Relaxed structures: P63/mmc NiAs(10-10) on R-3m LiPb(11-20)

1 cell of NiAs(10-10) on 1 of LiPb(11-20), with [1-210] along [1-10-1]; the film is strained by −0.2% and −2.0% in the plane and +1.3% along its normal. The learned potential PET-MAD placed the film on the substrate, for up to three pairs of terminations. DFT then relaxed up to 6 Å on each side of the interface, with the rest of the substrate held and the rest of the film rigid, and the same atoms of each slab alone.

The interface (8 As, 5 Li, 8 Ni and 5 Pb atoms), relaxed in r2SCAN+rVV10:
26
Lattice="3.5212 0 0 0.019 4.9863 0 0 0 38.4" pbc="T T F"
Li 3.515 0.011 7.565
Pb 1.761 2.506 7.567
Pb 1.755 0.013 10.009
Li 3.528 2.507 10.094
Li 0 0 12.535
Pb 1.77 2.493 12.535
Pb 1.765 0.018 14.845
Li 0.019 2.513 15.153
Li 0.006 0.027 17.026
Pb 1.774 2.516 18.055
As 0.004 0.022 19.488
Ni 1.771 1.257 20.591
Ni 1.777 3.774 20.593
As 0.014 2.515 21.547
As 1.765 0.023 22.61
Ni 0.01 1.268 23.653
Ni 0.018 3.765 23.653
As 1.774 2.517 24.718
As 0.004 0.023 25.726
Ni 1.77 1.264 26.786
Ni 1.778 3.769 26.785
As 0.014 2.517 27.789
As 1.763 0.022 28.936
Ni 0.005 1.306 29.782
Ni 0.02 3.722 29.784
As 1.774 2.513 30.872

The slab of R-3m LiPb(11-20) alone (5 Li and 5 Pb atoms), relaxed in r2SCAN+rVV10:
10
Lattice="3.5212 0 0 0.019 4.9863 0 0 0 23.04" pbc="T T F"
Li 3.515 0.011 6.542
Pb 1.761 2.506 6.544
Pb 1.755 0.013 8.986
Li 3.528 2.507 9.071
Li 0 0 11.512
Pb 1.77 2.493 11.512
Li 0.009 2.276 13.972
Pb 1.776 4.794 14.071
Li 3.519 0.112 16.501
Pb 1.768 2.597 16.48

The strained slab of P63/mmc NiAs(10-10) alone (8 As and 8 Ni atoms), relaxed in r2SCAN+rVV10:
16
Lattice="3.5212 0 0 0.019 4.9863 0 0 0 25.6" pbc="T T F"
As 0.003 0.024 7.151
Ni 1.771 1.233 8.238
Ni 1.774 3.802 8.24
As 0.012 2.519 9.089
As 1.765 0.027 10.233
Ni 0.009 1.28 11.24
Ni 0.018 3.761 11.24
As 1.774 2.52 12.295
As 0.004 0.027 13.303
Ni 1.77 1.268 14.363
Ni 1.778 3.773 14.363
As 0.014 2.52 15.366
As 1.763 0.026 16.513
Ni 0.005 1.309 17.359
Ni 0.02 3.726 17.361
As 1.774 2.517 18.449
